Relaxed structures: Pm-3m SrTiO3(110) on Fdd2 Au2O3(010)

2 cells of SrTiO3(110) on 2 of Au2O3(010), with [001] along [001]; the film is strained by −1.4% and −4.5% in the plane and +2.1% along its normal. The learned potential PET-MAD placed the film on the substrate, for up to three pairs of terminations. DFT then relaxed up to 6 Å on each side of the interface, with the rest of the substrate held and the rest of the film rigid, and the same atoms of each slab alone.

The interface (28 Au, 84 O, 14 Sr and 14 Ti atoms), relaxed in r2SCAN+rVV10:
140
Lattice="3.8468 0 0 0 10.5419 0 0 0 56" pbc="T T F"
O 3.016 2.662 7.199
O 1.093 7.933 7.199
Au 0.563 1.391 7.713
Au 2.486 6.662 7.713
O 3.843 5.267 7.98
O 1.919 10.538 7.98
Au 2.688 3.848 8.718
Au 0.764 9.119 8.718
O 1.327 2.453 9.34
O 3.25 7.724 9.34
O 2.38 5.088 10.354
O 0.456 10.359 10.354
Au 1.875 1.235 10.838
Au 3.799 6.506 10.838
O 3.131 2.629 11.426
O 1.208 7.9 11.426
Au 1.897 4.037 11.998
Au 3.821 9.308 11.998
O 2.405 0.192 12.474
O 0.482 5.463 12.474
O 1.444 2.827 13.573
O 3.367 8.098 13.573
Au 2.864 1.401 14.044
Au 0.94 6.672 14.044
O 0.26 0 14.631
O 2.184 5.271 14.631
Au 0.94 3.87 15.219
Au 2.864 9.141 15.219
O 3.367 2.444 15.69
O 1.444 7.715 15.69
O 0.482 5.079 16.789
O 2.405 10.35 16.789
Au 3.825 1.234 17.259
Au 1.902 6.505 17.259
O 1.222 2.635 17.847
O 3.146 7.907 17.847
Au 3.825 4.037 18.435
Au 1.902 9.307 18.435
O 0.482 0.192 18.905
O 2.405 5.463 18.905
O 3.367 2.827 20.004
O 1.444 8.098 20.004
Au 0.94 1.401 20.475
Au 2.864 6.672 20.475
O 2.184 0 21.062
O 0.26 5.271 21.062
Au 2.864 3.87 21.65
Au 0.94 9.141 21.65
O 1.444 2.444 22.121
O 3.367 7.715 22.121
O 2.405 5.079 23.22
O 0.482 10.35 23.22
Au 1.902 1.246 23.696
Au 3.813 6.494 23.683
O 1.207 7.897 24.243
O 3.128 2.645 24.31
Au 3.823 9.305 24.816
Au 1.877 4.032 24.89
O 2.438 0.204 25.324
O 0.428 5.438 25.334
O 3.325 8.079 26.301
O 1.44 2.809 26.489
Au 0.892 6.671 26.891
Au 2.861 1.346 26.951
O 0.356 10.521 27.457
O 1.903 5.216 27.68
Au 2.994 9.041 27.999
Au 0.626 3.772 28.078
O 1.557 7.705 28.475
O 3.312 2.232 28.703
O 3.581 4.684 29.644
O 3.137 9.922 29.778
Sr 1.266 0.833 29.983
Sr 1.577 6.06 30.325
O 1.487 3.223 30.907
Ti 3.321 3.356 31.003
O 1.379 8.575 31.116
Ti 3.376 8.705 31.183
O 3.426 1.643 31.885
O 3.343 6.923 31.871
O 3.354 4.375 32.481
O 3.347 9.635 32.679
Ti 3.351 0.794 33.585
O 1.431 6.042 33.641
Ti 3.367 6.032 33.58
O 1.453 0.797 33.711
Sr 1.431 3.412 33.76
Sr 1.431 8.703 33.847
O 3.367 2.16 34.949
O 3.357 7.4 34.946
O 3.359 4.787 35.112
O 3.373 10.079 35.181
Sr 1.44 0.771 36.455
O 1.44 3.407 36.455
Ti 3.363 3.407 36.455
Sr 1.44 6.042 36.455
O 1.44 8.678 36.455
Ti 3.363 8.678 36.455
O 3.363 2.089 37.863
O 3.363 4.724 37.863
O 3.363 7.36 37.863
O 3.363 9.995 37.863
O 1.44 0.771 39.271
Ti 3.363 0.771 39.271
Sr 1.44 3.407 39.271
O 1.44 6.042 39.271
Ti 3.363 6.042 39.271
Sr 1.44 8.678 39.271
O 3.363 2.089 40.679
O 3.363 4.724 40.679
O 3.363 7.36 40.679
O 3.363 9.995 40.679
Sr 1.44 0.771 42.087
O 1.44 3.407 42.087
Ti 3.363 3.407 42.087
Sr 1.44 6.042 42.087
O 1.44 8.678 42.087
Ti 3.363 8.678 42.087
O 3.363 2.089 43.494
O 3.363 4.724 43.494
O 3.363 7.36 43.494
O 3.363 9.995 43.494
O 1.441 0.76 44.907
Ti 3.364 0.824 44.917
Sr 1.442 3.426 44.853
O 1.441 6.031 44.907
Ti 3.364 6.095 44.917
Sr 1.442 8.697 44.853
O 3.365 4.578 46.196
O 3.365 9.849 46.196
O 3.363 1.98 46.391
O 3.363 7.251 46.391
Sr 1.441 0.82 47.646
Sr 1.441 6.091 47.646
Ti 3.365 3.646 47.76
Ti 3.365 8.917 47.76
O 1.442 3.251 47.932
O 1.442 8.522 47.932
O 3.364 5.064 48.781
O 3.364 10.335 48.781

The strained slab of Pm-3m SrTiO3(110) alone (42 O, 14 Sr and 14 Ti atoms), relaxed in r2SCAN+rVV10:
70
Lattice="3.8468 0 0 0 10.5419 0 0 0 33.6" pbc="T T F"
O 3.371 5.008 7.304
O 3.371 10.279 7.304
O 1.448 3.202 8.155
O 1.448 8.473 8.155
Ti 3.371 3.59 8.32
Ti 3.371 8.861 8.32
Sr 1.447 0.768 8.411
Sr 1.447 6.039 8.411
O 3.371 1.923 9.657
O 3.371 7.194 9.657
O 3.37 4.52 9.895
O 3.371 9.791 9.895
Ti 3.369 0.785 11.147
Ti 3.37 6.056 11.147
O 1.447 0.716 11.155
Sr 1.447 3.381 11.211
O 1.447 5.987 11.155
Sr 1.447 8.652 11.211
O 3.37 2.089 12.527
O 3.37 7.36 12.527
O 3.37 4.729 12.619
O 3.37 10 12.619
Sr 1.447 0.756 13.976
O 1.447 3.391 13.976
Ti 3.37 3.391 13.976
Sr 1.447 6.027 13.976
O 1.447 8.662 13.976
Ti 3.37 8.662 13.976
O 3.37 2.073 15.384
O 3.37 4.709 15.384
O 3.37 7.344 15.384
O 3.37 9.98 15.384
O 1.447 0.756 16.792
Ti 3.37 0.756 16.792
Sr 1.447 3.391 16.792
O 1.447 6.027 16.792
Ti 3.37 6.027 16.792
Sr 1.447 8.662 16.792
O 3.37 2.073 18.2
O 3.37 4.709 18.2
O 3.37 7.344 18.2
O 3.37 9.98 18.2
Sr 1.447 0.756 19.608
O 1.447 3.391 19.608
Ti 3.37 3.391 19.608
Sr 1.447 6.027 19.608
O 1.447 8.662 19.608
Ti 3.37 8.662 19.608
O 3.37 2.073 21.016
O 3.37 4.709 21.016
O 3.37 7.344 21.016
O 3.37 9.98 21.016
O 1.447 0.744 22.428
Ti 3.371 0.808 22.439
Sr 1.448 3.41 22.375
O 1.447 6.015 22.428
Ti 3.371 6.08 22.439
Sr 1.448 8.681 22.375
O 3.372 4.562 23.718
O 3.372 9.834 23.718
O 3.37 1.964 23.912
O 3.37 7.235 23.912
Sr 1.447 0.804 25.168
Sr 1.447 6.075 25.168
Ti 3.371 3.63 25.282
Ti 3.371 8.901 25.282
O 1.449 3.235 25.454
O 1.449 8.506 25.454
O 3.371 5.049 26.302
O 3.371 10.32 26.302
